Relaxed structures from a DFT study of La on Al's site in a stack of amorphous Al2O3 between Mo(110) electrodes

They can include metastable forms and reference structures, such as a clean host or a free molecule. Learned potentials proposed many of the starting structures, and made any amorphous part.

A periodic cell (Al65LaMo80O99), relaxed in r2SCAN:
245
Lattice="10.3305 0 0 -0.961 10.8722 0 0.2817 -0.5914 27.2371" pbc="T T T"
Mo 1.273 0.74 0.035
Mo 8.755 4.201 0.03
Mo 3.213 8.213 0.023
Mo 8.332 9.549 0.013
Mo 8.956 1.424 0.065
Mo 3.658 2.82 0.08
Mo 6.113 4.963 0.105
Mo 0.84 6.15 0.064
Mo 8.568 6.858 0.078
Mo 5.482 10.549 0.059
Mo 7.049 8.642 2.149
Mo 7.799 0.494 2.204
Mo 5.125 1.179 2.189
Mo 2.504 1.824 2.168
Mo -0.116 2.51 2.206
Mo 7.543 3.172 2.213
Mo 4.906 3.891 2.184
Mo 2.279 4.534 2.192
Mo -0.332 5.176 2.203
Mo 7.322 5.94 2.223
Mo 4.647 6.595 2.215
Mo 2.017 7.229 2.188
Mo -0.61 7.926 2.215
Mo 4.402 9.324 2.171
Mo 1.79 9.972 2.16
Mo -0.84 10.649 2.211
Mo 3.952 0.13 4.404
Mo 1.324 0.773 4.426
Mo 8.992 1.475 4.434
Mo 6.355 2.175 4.416
Mo 3.705 2.838 4.425
Mo 1.075 3.494 4.401
Mo 8.755 4.206 4.436
Mo 6.112 4.879 4.43
Mo 3.472 5.549 4.421
Mo 0.829 6.231 4.422
Mo 8.504 6.926 4.405
Mo 5.865 7.611 4.434
Mo 3.226 8.289 4.422
Mo 0.602 8.939 4.428
Mo 8.272 9.632 4.445
Mo 5.636 10.318 4.415
Mo 5.185 1.113 6.639
Mo -0.102 2.51 6.628
Mo -0.352 5.203 6.609
Mo 4.686 6.612 6.625
Mo -0.84 10.651 6.63
Mo 7.816 0.467 6.666
Mo 2.532 1.827 6.661
Mo 7.592 3.202 6.659
Mo 4.933 3.856 6.686
Mo 2.283 4.559 6.652
Mo 7.319 5.906 6.667
Mo 2.024 7.243 6.663
Mo -0.614 7.926 6.696
Mo 7.062 8.648 6.665
Mo 4.423 9.288 6.656
Mo 1.795 9.944 6.659
Mo 9.214 1.497 8.749
Mo 3.956 0.083 8.811
Mo 1.438 0.729 8.844
Mo 3.767 2.758 8.815
Mo 3.372 5.443 8.757
Mo 8.515 6.908 8.774
Mo 5.82 7.553 8.783
Mo 3.23 8.166 8.812
Mo 0.557 8.987 8.805
Mo 6.309 2.101 8.906
Mo 0.983 3.629 8.89
Mo 8.818 4.243 8.859
Mo 5.983 4.934 8.88
Mo 0.73 6.283 8.934
Mo 5.692 10.396 8.937
Mo 8.26 9.58 9.067
O 7.201 3.722 9.94
O 2.708 3.983 10.243
O 9.775 2.986 10.277
O 1.236 7.676 10.467
O 4.405 7.695 10.652
Al 7.946 0.705 10.943
O 1.42 1.079 10.897
Al -0.757 10.63 11.041
O 5.462 4.893 11.105
Al 4.5 9.43 11.121
O 3.099 10.58 11.096
Al 5.048 1.35 11.153
Al 7.959 8.264 11.603
Al 6.898 3.99 11.712
Al 5.171 6.476 11.687
O 3.554 1.945 11.937
O 7.771 2.293 11.872
Al 2.574 3.361 11.891
Al 2.624 0.346 11.983
O 8.525 4.664 12.12
Al 0.603 8.067 12.076
O 9.459 0.656 12.201
Al 9.518 3.082 12.176
O 6.727 7.116 12.152
O 0.453 9.815 12.163
O 9.376 7.33 12.416
O 0.924 3.512 12.54
O 5.871 0.995 12.814
O 4.151 9.229 12.966
O 4.342 6.612 13.199
O 7.673 9.225 13.184
Al 8.882 5.855 13.327
O 6.213 3.561 13.37
O 3.183 4.041 13.446
Al 7.257 2.094 13.605
O 1.577 7.68 13.586
Al 9.173 -0.113 13.744
Al 4.865 -0.034 13.771
O 3.091 0.162 13.765
Al 3.324 7.862 13.751
O 8.952 2.816 13.994
Al 1.511 4.242 14.156
O 0.074 5.469 14.188
Al 4.732 3.772 14.296
La 6.305 7.797 14.395
O 7.788 0.648 14.636
O 7.75 6.016 14.668
O 0.204 -0.197 14.888
Al 0.992 6.702 15.017
Al 1.977 -0.08 15.113
O 4.682 2.359 15.34
O 0.954 3.079 15.304
O 5.176 5.189 15.332
O 2.311 5.588 15.336
O 4.505 10.356 15.325
O 3.838 7.85 15.505
Al 9.495 3.213 15.67
O 1.735 9.4 15.932
Al 3.841 6.109 16.023
Al 6.965 -0.007 16.117
Al 6.852 5.298 16.14
O 2.106 1.177 16.317
O 7.852 3.742 16.262
Al 9.84 -0.088 16.54
O 7.42 9.756 16.468
Al 3.757 1.7 16.63
O 0.396 7.087 16.642
Al 3.532 9.468 16.642
O 6.653 7.016 16.82
O 9.703 1.675 16.863
Al 1.341 2.715 17.108
O 6.851 1.225 17.344
O 0.179 4.138 17.262
Al 0.86 8.651 17.37
O 4.297 0.293 17.509
O -0.353 9.935 17.548
O 5.212 9.548 17.593
Al 6.925 2.967 17.675
O 6.05 4.492 17.692
O 3.965 6.161 17.733
Al 6.692 8.528 17.668
O 3.102 2.927 17.766
Al 0.285 5.734 17.912
O 2.629 8.65 18.087
Al 5.718 0.323 18.648
Al 9.469 1.888 18.645
O 8.236 3.108 18.923
Al 5.235 5.487 18.91
O 9.272 5.956 18.982
O 1.633 6.19 19.011
Al 3.211 7.158 18.993
O 9.319 0.217 19.132
O 0.794 2.294 19.064
O 5.527 2.2 19.218
O 0.387 8.441 19.196
Al 3.915 2.941 19.334
O 7.336 8.558 19.308
Al -0.583 9.926 19.419
Al 2.188 9.644 19.636
Al 8.313 4.724 19.679
O 4.948 7.148 19.713
O 3.89 4.616 19.875
O 3.732 10.328 19.944
O 1.859 -0.068 19.987
O 6.909 0.326 20.073
O 6.629 5.136 20.096
Al 0.862 7.088 20.37
Al 7.377 10.15 20.379
Al 1.526 1.594 20.513
Al 6.412 7.639 20.637
O 2.396 8.157 20.59
O 3.194 2.101 20.727
Al 6.467 1.906 20.917
O 9.024 9.856 21.14
O 9.161 4.617 21.293
O 6.255 9.196 21.448
Al 4.711 10.109 21.411
O 8.058 2.117 21.519
Al 3.193 5.028 21.476
O 5.541 3.294 21.633
O -0.369 7.485 21.603
O 1.904 6.163 21.7
Al 6.133 4.971 21.919
O 7.259 6.611 21.884
O 0.537 2.038 21.956
Al 9.341 3.027 22.11
Al 8.96 6.173 22.12
O 5.379 0.866 22.179
O 4.581 5.874 22.153
Al 4.14 2.413 22.306
Al 2.656 7.73 22.402
O 3.907 8.974 22.508
O 2.893 3.735 22.619
Al -0.46 9.093 22.59
O 1.373 -0.267 23.423
O 1.222 8.322 23.479
O 8.39 8.899 23.64
Al 0.665 1.332 23.665
O 9.262 3.526 23.792
O 6.158 4.727 23.751
O 8.906 6.169 23.866
Al 4.793 5.997 23.973
O 5.872 7.426 24.004
O 5.758 10.248 23.985
Al 5.491 0.723 24.113
O 9.282 0.97 24.055
O 4.367 2.177 24.064
O 3.332 7.16 24.091
Al 7.613 7.355 24.198
Al 4.623 8.795 24.216
Al 2.36 3.954 24.334
Al 7.485 10.305 24.262
O 1.159 5.325 24.454
O 6.725 1.985 24.705
O 1.462 2.489 24.721
Al 1.507 9.829 24.73
O 3.318 10.248 24.7
Al 5.481 3.435 24.877
O 3.91 4.683 24.912
Al 9.733 4.908 24.907
Al 1.672 7.04 24.909
Al 8.465 2.386 24.977
O 7.772 7.446 25.972
O 4.958 8.464 26.03
O 7.528 10.155 26.01
Mo 4.171 -0.36 27.111
Mo 1.291 2.815 27.071
Mo 3.773 4.995 27.13
Mo 6.583 1.704 27.179
Mo 6.112 7.041 27.223
Mo 0.89 8.395 27.151

A periodic cell (Al65LaMo80O99), relaxed in HSE06:
245
Lattice="10.3305 0 0 -0.961 10.8722 0 0.2817 -0.5914 27.2371" pbc="T T T"
Mo 5.844 7.629 0.017
Mo 8.334 9.554 0.047
Mo 1.282 0.73 0.07
Mo 8.97 1.407 0.096
Mo 3.663 2.811 0.114
Mo 8.763 4.2 0.06
Mo 6.113 4.961 0.139
Mo 0.848 6.138 0.109
Mo 8.569 6.857 0.112
Mo 3.241 8.22 0.056
Mo 5.482 10.528 0.085
Mo 7.807 0.499 2.208
Mo 5.132 1.182 2.206
Mo 2.518 1.825 2.179
Mo -0.109 2.513 2.219
Mo 7.551 3.166 2.222
Mo 4.917 3.892 2.192
Mo 2.293 4.537 2.216
Mo -0.316 5.175 2.21
Mo 7.333 5.939 2.232
Mo 4.658 6.598 2.231
Mo 2.029 7.225 2.194
Mo -0.601 7.923 2.228
Mo 7.059 8.639 2.157
Mo 4.406 9.328 2.178
Mo 1.797 9.973 2.177
Mo -0.826 10.646 2.224
Mo 3.958 0.131 4.405
Mo 1.331 0.769 4.434
Mo 8.997 1.473 4.431
Mo 6.364 2.17 4.414
Mo 3.707 2.835 4.434
Mo 1.08 3.489 4.394
Mo 8.761 4.204 4.439
Mo 6.119 4.874 4.43
Mo 3.478 5.542 4.416
Mo 0.837 6.23 4.428
Mo 8.513 6.921 4.404
Mo 5.87 7.61 4.434
Mo 3.231 8.291 4.429
Mo 0.614 8.935 4.426
Mo 8.277 9.633 4.45
Mo 5.643 10.314 4.416
Mo 5.187 1.11 6.631
Mo -0.099 2.507 6.621
Mo 7.598 3.203 6.641
Mo -0.345 5.195 6.594
Mo 4.701 6.61 6.61
Mo 7.064 8.647 6.649
Mo 4.429 9.284 6.646
Mo -0.831 10.651 6.611
Mo 7.821 0.468 6.659
Mo 2.535 1.825 6.65
Mo 4.942 3.852 6.675
Mo 2.291 4.563 6.656
Mo 7.33 5.904 6.656
Mo 2.038 7.239 6.656
Mo -0.603 7.924 6.689
Mo 1.797 9.944 6.657
Mo 9.215 1.495 8.717
Mo 3.384 5.423 8.737
Mo 8.533 6.909 8.727
Mo 5.818 7.542 8.747
Mo 3.95 0.094 8.784
Mo 1.436 0.719 8.829
Mo 3.767 2.761 8.786
Mo 8.824 4.224 8.83
Mo 3.266 8.169 8.766
Mo 0.569 8.988 8.768
Mo 6.299 2.101 8.884
Mo 0.963 3.62 8.858
Mo 5.987 4.925 8.851
Mo 0.718 6.287 8.931
Mo 5.689 10.409 8.902
Mo 8.26 9.581 9.028
O 7.205 3.723 9.905
O 9.768 2.979 10.24
O 2.697 3.978 10.202
O 1.191 7.639 10.438
O 4.423 7.714 10.607
Al 7.943 0.703 10.912
O 1.41 1.054 10.862
Al -0.766 10.61 11.017
Al 5.031 1.361 11.129
O 5.471 4.902 11.063
Al 4.51 9.444 11.095
O 3.101 10.584 11.06
Al 5.177 6.485 11.644
Al 7.954 8.261 11.579
Al 6.892 3.985 11.68
O 7.77 2.289 11.844
O 3.531 1.937 11.915
Al 2.562 3.358 11.86
Al 2.62 0.33 11.95
O 8.517 4.657 12.106
O 6.726 7.116 12.127
Al 0.59 8.054 12.056
O 0.452 9.8 12.129
O 9.443 0.633 12.175
Al 9.507 3.083 12.152
O 9.367 7.323 12.398
O 0.915 3.51 12.514
O 5.86 0.989 12.784
O 4.143 9.228 12.94
O 4.344 6.621 13.155
O 7.665 9.216 13.171
O 6.198 3.548 13.336
Al 8.877 5.851 13.311
O 3.173 4.04 13.415
Al 7.248 2.085 13.572
O 1.573 7.676 13.567
Al 9.162 -0.119 13.73
Al 4.856 -0.039 13.746
O 3.08 0.148 13.74
Al 3.321 7.857 13.728
O 8.943 2.804 13.972
Al 1.505 4.244 14.133
O 0.074 5.476 14.171
Al 4.723 3.775 14.274
La 6.296 7.784 14.36
O 7.774 0.647 14.616
O 7.746 6.02 14.646
O 0.198 -0.195 14.879
Al 0.997 6.699 15.009
Al 1.976 -0.078 15.102
O 4.66 2.382 15.334
O 0.939 3.095 15.293
O 5.175 5.195 15.308
O 2.321 5.59 15.307
O 4.491 10.369 15.309
O 3.838 7.851 15.481
Al 9.49 3.201 15.647
O 1.732 9.407 15.933
Al 3.844 6.114 16.01
Al 6.951 0.004 16.111
Al 6.85 5.312 16.122
O 7.866 3.761 16.248
O 2.105 1.19 16.293
Al 9.843 -0.088 16.536
O 7.413 9.777 16.463
Al 3.755 1.707 16.627
O 0.416 7.08 16.645
Al 3.527 9.483 16.634
O 6.643 7.038 16.779
O 9.708 1.678 16.862
Al 1.338 2.72 17.099
O 6.835 1.247 17.333
O 0.206 4.139 17.278
Al 0.865 8.651 17.373
O 4.293 0.299 17.504
O -0.356 9.928 17.547
Al 6.681 8.54 17.645
O 5.207 9.566 17.573
Al 6.948 2.986 17.651
O 6.061 4.503 17.677
O 3.957 6.149 17.723
O 3.09 2.909 17.782
Al 0.292 5.733 17.928
O 2.633 8.652 18.088
Al 9.47 1.887 18.647
Al 5.707 0.341 18.651
O 8.24 3.111 18.913
Al 5.225 5.466 18.911
O 9.275 5.943 18.992
O 1.633 6.203 19.03
Al 3.211 7.152 18.985
O 9.315 0.211 19.128
O 0.782 2.285 19.09
O 5.504 2.191 19.238
O 0.399 8.453 19.205
O 7.311 8.554 19.292
Al 3.895 2.929 19.356
Al -0.582 9.933 19.424
Al 2.184 9.643 19.642
Al 8.313 4.717 19.695
O 4.941 7.128 19.702
O 3.878 4.609 19.884
O 3.728 10.333 19.948
O 1.855 -0.066 20.004
O 6.906 0.334 20.077
O 6.621 5.113 20.094
Al 0.877 7.103 20.393
Al 7.364 10.138 20.363
Al 1.51 1.592 20.54
Al 6.397 7.634 20.625
O 2.402 8.169 20.609
O 3.173 2.109 20.763
Al 6.454 1.909 20.924
O 9.01 9.848 21.139
O 9.156 4.626 21.314
O 6.237 9.191 21.432
Al 4.701 10.114 21.42
O 8.042 2.151 21.519
Al 3.199 5.032 21.496
O 5.526 3.296 21.642
O -0.36 7.493 21.628
O 1.917 6.176 21.718
Al 6.129 4.969 21.921
O 7.25 6.606 21.861
O 0.522 2.039 21.986
Al 9.328 3.034 22.133
Al 8.947 6.187 22.128
O 5.381 0.867 22.199
O 4.587 5.881 22.165
Al 4.137 2.425 22.331
Al 2.66 7.739 22.426
O 3.909 8.985 22.536
Al -0.473 9.105 22.605
O 2.898 3.751 22.656
O 1.358 -0.264 23.452
O 1.234 8.331 23.517
Al 0.656 1.342 23.7
O 8.387 8.908 23.668
O 9.256 3.528 23.819
O 6.148 4.716 23.759
O 8.894 6.175 23.877
Al 4.802 5.993 23.988
O 5.887 7.419 24.027
O 5.761 10.245 24.016
Al 5.493 0.721 24.142
O 9.273 0.977 24.09
O 4.377 2.18 24.086
O 3.346 7.164 24.109
Al 7.624 7.366 24.246
Al 4.63 8.789 24.241
Al 7.484 10.311 24.3
Al 2.362 3.962 24.376
O 1.16 5.336 24.505
O 3.324 10.248 24.745
O 6.723 1.975 24.76
O 1.46 2.497 24.755
Al 1.507 9.832 24.753
Al 5.484 3.436 24.904
O 3.912 4.695 24.949
Al 9.728 4.915 24.927
Al 1.695 7.046 24.945
Al 8.463 2.393 25.013
O 7.785 7.452 26.02
O 7.537 10.153 26.05
O 4.983 8.442 26.06
Mo 4.186 -0.354 27.137
Mo 1.3 2.816 27.106
Mo 6.598 1.687 27.215
Mo 3.796 4.994 27.155
Mo 0.904 8.407 27.198
